Relaxed crystal structures

Mn2As (P4/nmm), relaxed in PBE:
{"group": "P4/nmm", "origin": 1, "cell": {"a": 3.675, "c": 6.127}, "sites": [["Mn", "2a", 0, 0, 0], ["Mn", "2c", 0, 0.5, 0.3321], ["As", "2c", 0, 0.5, 0.7302]]}
